Relaxed crystal structures

Gd2Cu2Cd (P4/mbm), relaxed in r2SCAN:
{"group": "P4/mbm", "cell": {"a": 7.525, "c": 3.797}, "sites": [["Gd", "4g", 0.1742, 0.6742, 0], ["Cu", "4h", 0.3807, 0.8807, 0.5], ["Cd", "2b", 0, 0, 0.5]]}

Gd2Au2In (P4/mbm), relaxed in r2SCAN:
{"group": "P4/mbm", "cell": {"a": 7.931, "c": 3.818}, "sites": [["Gd", "4g", 0.1715, 0.6715, 0], ["Au", "4h", 0.3722, 0.8722, 0.5], ["In", "2b", 0, 0, 0.5]]}

Gd2Au2Sn (P42/mnm), relaxed in r2SCAN:
{"group": "P4_2/mnm", "cell": {"a": 7.925, "c": 7.632}, "sites": [["Gd", "4f", 0.3353, 0.3353, 0], ["Gd", "4g", 0.1784, 0.8216, 0], ["Au", "8j", 0.1268, 0.1268, 0.2353], ["Sn", "4d", 0, 0.5, 0.25]]}

Gd2LuAu2 (P4/mbm), relaxed in r2SCAN:
{"group": "P4/mbm", "cell": {"a": 7.999, "c": 3.961}, "sites": [["Gd", "4g", 0.1657, 0.6657, 0], ["Au", "4h", 0.3671, 0.8671, 0.5], ["Lu", "2b", 0, 0, 0.5]]}

Gd2AgAu2 (I4mm), relaxed in r2SCAN:
{"group": "I4mm", "cell": {"a": 3.71, "c": 16.282}, "sites": [["Au", "2a", 0, 0, 0], ["Gd", "2a", 0, 0, 0.6138], ["Gd", "2a", 0, 0, 0.3994], ["Au", "2a", 0, 0, 0.2093], ["Ag", "2a", 0, 0, 0.7987]]}

Gd2LuPt2 (R-3), relaxed in r2SCAN:
{"group": "R-3", "cell": {"a": 8.616, "c": 16.909}, "sites": [["Gd", "18f", 0.2502, 0.9901, 0.0928], ["Lu", "3b", 0, 0, 0.5], ["Lu", "6c", 0, 0, 0.3054], ["Pt", "18f", 0.0559, 0.7406, 0.4044]]}

CeGd2Pt2 (R-3), relaxed in r2SCAN:
{"group": "R-3", "cell": {"a": 8.787, "c": 16.994}, "sites": [["Gd", "18f", 0.2431, 0.9895, 0.0923], ["Ce", "3b", 0, 0, 0.5], ["Ce", "6c", 0, 0, 0.2976], ["Pt", "18f", 0.0525, 0.7367, 0.404]]}

Gd2ZrPt2 (R-3), relaxed in r2SCAN:
{"group": "R-3", "cell": {"a": 8.48, "c": 16.901}, "sites": [["Gd", "18f", 0.2477, 0.9914, 0.0934], ["Zr", "3b", 0, 0, 0.5], ["Zr", "6c", 0, 0, 0.3135], ["Pt", "18f", 0.0631, 0.7443, 0.4038]]}

Gd2LuPd2 (R-3), relaxed in r2SCAN:
{"group": "R-3", "cell": {"a": 8.658, "c": 16.822}, "sites": [["Gd", "18f", 0.2371, 0.9852, 0.0937], ["Lu", "3b", 0, 0, 0.5], ["Lu", "6c", 0, 0, 0.3001], ["Pd", "18f", 0.0607, 0.7484, 0.4021]]}

LaGd2Pt2 (R-3), relaxed in r2SCAN:
{"group": "R-3", "cell": {"a": 8.92, "c": 16.797}, "sites": [["Gd", "18f", 0.2383, 0.9863, 0.0919], ["La", "3b", 0, 0, 0.5], ["La", "6c", 0, 0, 0.2943], ["Pt", "18f", 0.0488, 0.7316, 0.4032]]}

Gd2LuPt2 (P4/mbm), relaxed in r2SCAN:
{"group": "P4/mbm", "cell": {"a": 7.601, "c": 4.087}, "sites": [["Gd", "4g", 0.164, 0.664, 0], ["Pt", "4h", 0.3609, 0.8609, 0.5], ["Lu", "2b", 0, 0, 0.5]]}

Gd2LuPt2 (C2/m), relaxed in r2SCAN:
{"group": "C2/m", "cell": {"a": 13.79, "b": 3.747, "c": 9.779, "beta": 105.4}, "sites": [["Lu", "4i", 0.1309, 0, 0.9955], ["Gd", "4i", 0.4029, 0, 0.3296], ["Gd", "4i", 0.1486, 0, 0.3677], ["Pt", "4i", 0.5305, 0, 0.1493], ["Pt", "4i", 0.7487, 0, 0.2089]]}
